Relaxed structures from a DFT study of SiBr2 adsorbed on Si-terminated tetragonal WSi2(112)

They can include metastable forms and reference structures, such as a clean host or a free molecule. Learned potentials proposed many of the starting structures, and made any amorphous part.

A slab (Br2Si61W24), relaxed in rev-vdW-DF2 with the first 48 atoms held:
87
Lattice="12.8777 0 0 -3.2607 9.6582 0 0 0 25" pbc="T T F"
Si 3.079 3.092 6
Si 9.518 3.092 6
Si -0.154 6.311 6
Si 6.285 6.311 6
Si 3.051 9.531 6
Si 9.49 9.531 6
Si 5.51 2.3 6.67
Si 11.949 2.3 6.67
Si 2.276 5.519 6.67
Si 8.715 5.519 6.67
Si -0.957 8.739 6.67
Si 5.482 8.739 6.67
W 1.479 1.485 7.322
W 7.918 1.485 7.322
W 4.685 4.705 7.322
W 11.124 4.705 7.322
W 1.451 7.924 7.322
W 7.89 7.924 7.322
Si 3.887 0.671 7.973
Si 10.326 0.671 7.973
Si 0.654 3.89 7.973
Si 7.093 3.89 7.973
Si 3.86 7.109 7.973
Si 10.299 7.109 7.973
Si 3.085 3.098 8.643
Si 9.524 3.098 8.643
Si -0.148 6.317 8.643
Si 6.29 6.317 8.643
Si 3.057 9.537 8.643
Si 9.496 9.537 8.643
W 5.493 2.283 9.294
W 11.932 2.283 9.294
W 2.26 5.503 9.294
W 8.699 5.503 9.294
W -0.973 8.722 9.294
W 5.465 8.722 9.294
Si 1.462 1.468 9.946
Si 7.901 1.468 9.946
Si 4.668 4.688 9.946
Si 11.107 4.688 9.946
Si 1.435 7.907 9.946
Si 7.874 7.907 9.946
Si 3.893 0.676 10.616
Si 10.332 0.676 10.616
Si 0.66 3.896 10.616
Si 7.099 3.896 10.616
Si 3.866 7.115 10.616
Si 10.304 7.115 10.616
W 3.075 3.084 11.273
W 9.518 3.085 11.269
W -0.159 6.306 11.273
W 6.281 6.318 11.278
W 3.053 9.525 11.276
W 9.488 9.529 11.283
Si 5.51 2.295 11.879
Si 11.927 2.305 11.887
Si 2.265 5.514 11.873
Si 8.709 5.521 11.882
Si -0.965 8.733 11.883
Si 5.485 8.742 11.922
Si 1.497 1.458 12.706
Si 7.91 1.442 12.777
Si 4.669 4.662 12.757
Si 11.119 4.67 12.755
Si 1.433 7.885 12.755
Si 7.862 7.901 12.772
W 3.92 0.704 13.185
W 10.373 0.726 13.242
W 0.698 3.938 13.18
W 7.124 3.92 13.176
W 3.864 7.127 13.162
W 10.326 7.14 13.183
Si 3.096 3.042 13.892
Si 9.527 3.055 13.873
Si 6.303 6.234 13.881
Si -0.154 6.254 13.891
Si 9.499 9.444 13.906
Si 3.058 9.481 13.89
Si -0.525 2.127 14.354
Si 5.743 2.202 14.387
Si 2.518 5.411 14.372
Si 8.976 5.389 14.395
Si -0.687 8.605 14.386
Si 5.576 8.443 14.515
Si 9.979 0.336 15.726
Br 8.735 1.702 17.03
Br 8.313 9.149 17.108

A slab (Br2Si61W24), relaxed in rev-vdW-DF2 with the first 48 atoms held:
87
Lattice="12.8777 0 0 -3.2607 9.6582 0 0 0 25" pbc="T T F"
Si 3.079 3.092 6
Si 9.518 3.092 6
Si -0.154 6.311 6
Si 6.285 6.311 6
Si 3.051 9.531 6
Si 9.49 9.531 6
Si 5.51 2.3 6.67
Si 11.949 2.3 6.67
Si 2.276 5.519 6.67
Si 8.715 5.519 6.67
Si -0.957 8.739 6.67
Si 5.482 8.739 6.67
W 1.479 1.485 7.322
W 7.918 1.485 7.322
W 4.685 4.705 7.322
W 11.124 4.705 7.322
W 1.451 7.924 7.322
W 7.89 7.924 7.322
Si 3.887 0.671 7.973
Si 10.326 0.671 7.973
Si 0.654 3.89 7.973
Si 7.093 3.89 7.973
Si 3.86 7.109 7.973
Si 10.299 7.109 7.973
Si 3.085 3.098 8.643
Si 9.524 3.098 8.643
Si -0.148 6.317 8.643
Si 6.29 6.317 8.643
Si 3.057 9.537 8.643
Si 9.496 9.537 8.643
W 5.493 2.283 9.294
W 11.932 2.283 9.294
W 2.26 5.503 9.294
W 8.699 5.503 9.294
W -0.973 8.722 9.294
W 5.465 8.722 9.294
Si 1.462 1.468 9.946
Si 7.901 1.468 9.946
Si 4.668 4.688 9.946
Si 11.107 4.688 9.946
Si 1.435 7.907 9.946
Si 7.874 7.907 9.946
Si 3.893 0.676 10.616
Si 10.332 0.676 10.616
Si 0.66 3.896 10.616
Si 7.099 3.896 10.616
Si 3.866 7.115 10.616
Si 10.304 7.115 10.616
W 3.092 3.103 11.324
W 9.519 3.083 11.267
W -0.163 6.311 11.27
W 6.282 6.313 11.272
W 3.06 9.525 11.289
W 9.48 9.53 11.275
Si 5.493 2.304 11.921
Si 11.94 2.292 11.88
Si 2.278 5.509 11.88
Si 8.714 5.519 11.874
Si -0.969 8.734 11.877
Si 5.476 8.727 11.881
Si 1.431 1.453 12.748
Si 7.929 1.46 12.7
Si 4.692 4.702 12.726
Si 1.4 7.907 12.734
Si 7.87 7.895 12.745
Si 11.094 4.678 12.756
W 3.903 0.687 13.161
W 10.348 0.7 13.186
W 0.68 3.924 13.176
W 7.142 3.914 13.158
W 3.887 7.14 13.182
W 10.324 7.141 13.19
Si 2.967 3.02 13.942
Si 9.502 3.077 13.884
Si -0.214 6.322 13.884
Si 6.27 6.257 13.895
Si 3.018 9.457 13.899
Si 9.458 9.534 13.896
Si 11.943 2.416 14.395
Si 8.755 5.552 14.373
Si 2.134 5.764 14.363
Si 5.654 8.662 14.389
Si -0.993 8.904 14.379
Si 5.869 2.104 14.453
Si 4.329 3.076 15.907
Br 4.921 4.96 17.029
Br 3.148 1.87 17.404

A slab (Br2Si61W24), relaxed in rev-vdW-DF2 with the first 48 atoms held:
87
Lattice="12.8777 0 0 -3.2607 9.6582 0 0 0 25" pbc="T T F"
Si 3.079 3.092 6
Si 9.518 3.092 6
Si -0.154 6.311 6
Si 6.285 6.311 6
Si 3.051 9.531 6
Si 9.49 9.531 6
Si 5.51 2.3 6.67
Si 11.949 2.3 6.67
Si 2.276 5.519 6.67
Si 8.715 5.519 6.67
Si -0.957 8.739 6.67
Si 5.482 8.739 6.67
W 1.479 1.485 7.322
W 7.918 1.485 7.322
W 4.685 4.705 7.322
W 11.124 4.705 7.322
W 1.451 7.924 7.322
W 7.89 7.924 7.322
Si 3.887 0.671 7.973
Si 10.326 0.671 7.973
Si 0.654 3.89 7.973
Si 7.093 3.89 7.973
Si 3.86 7.109 7.973
Si 10.299 7.109 7.973
Si 3.085 3.098 8.643
Si 9.524 3.098 8.643
Si -0.148 6.317 8.643
Si 6.29 6.317 8.643
Si 3.057 9.537 8.643
Si 9.496 9.537 8.643
W 5.493 2.283 9.294
W 11.932 2.283 9.294
W 2.26 5.503 9.294
W 8.699 5.503 9.294
W -0.973 8.722 9.294
W 5.465 8.722 9.294
Si 1.462 1.468 9.946
Si 7.901 1.468 9.946
Si 4.668 4.688 9.946
Si 11.107 4.688 9.946
Si 1.435 7.907 9.946
Si 7.874 7.907 9.946
Si 3.893 0.676 10.616
Si 10.332 0.676 10.616
Si 0.66 3.896 10.616
Si 7.099 3.896 10.616
Si 3.866 7.115 10.616
Si 10.304 7.115 10.616
W 3.074 3.088 11.269
W 9.511 3.095 11.266
W -0.154 6.31 11.28
W 6.27 6.31 11.269
W 3.054 9.523 11.278
W 9.488 9.528 11.275
Si 5.503 2.295 11.88
Si 11.946 2.302 11.877
Si 2.286 5.498 11.855
Si 8.709 5.518 11.879
Si -0.962 8.733 11.88
Si 5.475 8.723 11.954
Si 7.912 1.498 12.672
Si 1.443 1.468 12.756
Si 4.654 4.682 12.77
Si 11.081 4.687 12.765
Si 1.418 7.927 12.751
Si 7.847 7.919 12.774
W 3.927 0.703 13.179
W 10.356 0.721 13.175
W 0.68 3.91 13.177
W 7.126 3.906 13.175
W 3.892 7.117 13.242
W 10.322 7.143 13.184
Si 3.034 3.101 13.885
Si 9.471 3.098 13.887
Si -0.237 6.333 13.901
Si 6.264 6.296 13.878
Si 3.009 9.532 13.878
Si 9.423 9.526 13.898
Si 2.083 5.74 14.306
Si 5.397 2.53 14.389
Si 11.864 2.481 14.368
Si 8.64 5.697 14.387
Si -1.067 8.99 14.384
Si 5.347 9.234 14.607
Si 4.24 7.522 15.734
Br 2.515 8.29 17.032
Br 5.288 6.02 17.088

A slab (Br2Si61W24), relaxed in rev-vdW-DF2 with the first 48 atoms held:
87
Lattice="12.8777 0 0 -3.2607 9.6582 0 0 0 25" pbc="T T F"
Si 3.079 3.092 6
Si 9.518 3.092 6
Si -0.154 6.311 6
Si 6.285 6.311 6
Si 3.051 9.531 6
Si 9.49 9.531 6
Si 5.51 2.3 6.67
Si 11.949 2.3 6.67
Si 2.276 5.519 6.67
Si 8.715 5.519 6.67
Si -0.957 8.739 6.67
Si 5.482 8.739 6.67
W 1.479 1.485 7.322
W 7.918 1.485 7.322
W 4.685 4.705 7.322
W 11.124 4.705 7.322
W 1.451 7.924 7.322
W 7.89 7.924 7.322
Si 3.887 0.671 7.973
Si 10.326 0.671 7.973
Si 0.654 3.89 7.973
Si 7.093 3.89 7.973
Si 3.86 7.109 7.973
Si 10.299 7.109 7.973
Si 3.085 3.098 8.643
Si 9.524 3.098 8.643
Si -0.148 6.317 8.643
Si 6.29 6.317 8.643
Si 3.057 9.537 8.643
Si 9.496 9.537 8.643
W 5.493 2.283 9.294
W 11.932 2.283 9.294
W 2.26 5.503 9.294
W 8.699 5.503 9.294
W -0.973 8.722 9.294
W 5.465 8.722 9.294
Si 1.462 1.468 9.946
Si 7.901 1.468 9.946
Si 4.668 4.688 9.946
Si 11.107 4.688 9.946
Si 1.435 7.907 9.946
Si 7.874 7.907 9.946
Si 3.893 0.676 10.616
Si 10.332 0.676 10.616
Si 0.66 3.896 10.616
Si 7.099 3.896 10.616
Si 3.866 7.115 10.616
Si 10.304 7.115 10.616
W 3.078 3.09 11.275
W 9.511 3.099 11.269
W -0.154 6.309 11.294
W 6.279 6.309 11.268
W 3.044 9.52 11.269
W 9.492 9.508 11.346
Si 5.504 2.303 11.873
Si 11.958 2.289 11.893
Si 2.276 5.508 11.884
Si 8.685 5.523 11.852
Si 5.479 8.727 11.879
Si -0.985 8.76 11.875
Si 7.874 1.45 12.736
Si 11.1 4.683 12.693
Si 1.486 7.888 12.67
Si 1.481 1.459 12.808
Si 4.671 4.676 12.761
Si 7.87 7.926 12.769
W 3.943 0.708 13.169
W 10.318 0.722 13.162
W 0.692 3.921 13.174
W 7.114 3.91 13.178
W 3.896 7.148 13.192
W 10.361 7.096 13.248
Si 3.085 3.045 13.895
Si 9.489 3.053 13.878
Si -0.154 6.202 13.924
Si 6.3 6.331 13.87
Si 3.041 9.507 13.889
Si 12.631 0.12 14.01
Si 8.787 5.453 14.316
Si -0.481 8.519 14.338
Si 5.649 2.265 14.391
Si 11.844 2.566 14.437
Si 2.497 5.417 14.394
Si 5.481 8.863 14.406
Si 9.814 8.038 15.471
Br -1.304 8.591 16.934
Br 8.188 7.524 16.988

A slab (Br2Si61W24), relaxed in rev-vdW-DF2 with the first 48 atoms held:
87
Lattice="12.8777 0 0 -3.2607 9.6582 0 0 0 25" pbc="T T F"
Si 3.079 3.092 6
Si 9.518 3.092 6
Si -0.154 6.311 6
Si 6.285 6.311 6
Si 3.051 9.531 6
Si 9.49 9.531 6
Si 5.51 2.3 6.67
Si 11.949 2.3 6.67
Si 2.276 5.519 6.67
Si 8.715 5.519 6.67
Si -0.957 8.739 6.67
Si 5.482 8.739 6.67
W 1.479 1.485 7.322
W 7.918 1.485 7.322
W 4.685 4.705 7.322
W 11.124 4.705 7.322
W 1.451 7.924 7.322
W 7.89 7.924 7.322
Si 3.887 0.671 7.973
Si 10.326 0.671 7.973
Si 0.654 3.89 7.973
Si 7.093 3.89 7.973
Si 3.86 7.109 7.973
Si 10.299 7.109 7.973
Si 3.085 3.098 8.643
Si 9.524 3.098 8.643
Si -0.148 6.317 8.643
Si 6.29 6.317 8.643
Si 3.057 9.537 8.643
Si 9.496 9.537 8.643
W 5.493 2.283 9.294
W 11.932 2.283 9.294
W 2.26 5.503 9.294
W 8.699 5.503 9.294
W -0.973 8.722 9.294
W 5.465 8.722 9.294
Si 1.462 1.468 9.946
Si 7.901 1.468 9.946
Si 4.668 4.688 9.946
Si 11.107 4.688 9.946
Si 1.435 7.907 9.946
Si 7.874 7.907 9.946
Si 3.893 0.676 10.616
Si 10.332 0.676 10.616
Si 0.66 3.896 10.616
Si 7.099 3.896 10.616
Si 3.866 7.115 10.616
Si 10.304 7.115 10.616
W 3.076 3.089 11.226
W 9.517 3.089 11.267
W -0.151 6.311 11.278
W 6.284 6.314 11.262
W 3.045 9.53 11.272
W 9.492 9.531 11.275
Si 5.52 2.283 11.89
Si 11.93 2.317 11.879
Si 2.267 5.52 11.891
Si 8.717 5.517 11.883
Si -0.954 8.733 11.876
Si 5.479 8.745 11.88
Si 1.44 1.422 12.718
Si 4.665 4.679 12.685
Si 7.878 1.47 12.834
Si 11.098 4.681 12.8
Si 1.458 7.884 12.789
Si 7.864 7.907 12.759
W 3.924 0.72 13.198
W 10.356 0.705 13.179
W 0.703 3.929 13.196
W 7.101 3.926 13.166
W 3.897 7.115 13.17
W 10.326 7.142 13.177
Si 2.979 2.988 13.76
Si 9.501 3.077 13.881
Si -0.141 6.26 13.906
Si 6.274 6.306 13.884
Si 3.029 9.516 13.902
Si 9.485 9.469 13.908
Si -0.69 2.188 14.364
Si 8.717 5.584 14.378
Si -0.73 8.64 14.359
Si 5.51 8.779 14.368
Si 5.345 2.67 14.567
Si 2.676 5.341 14.577
Si 4.048 4.039 16.12
Br 2.756 2.746 17.448
Br 5.385 5.376 17.378
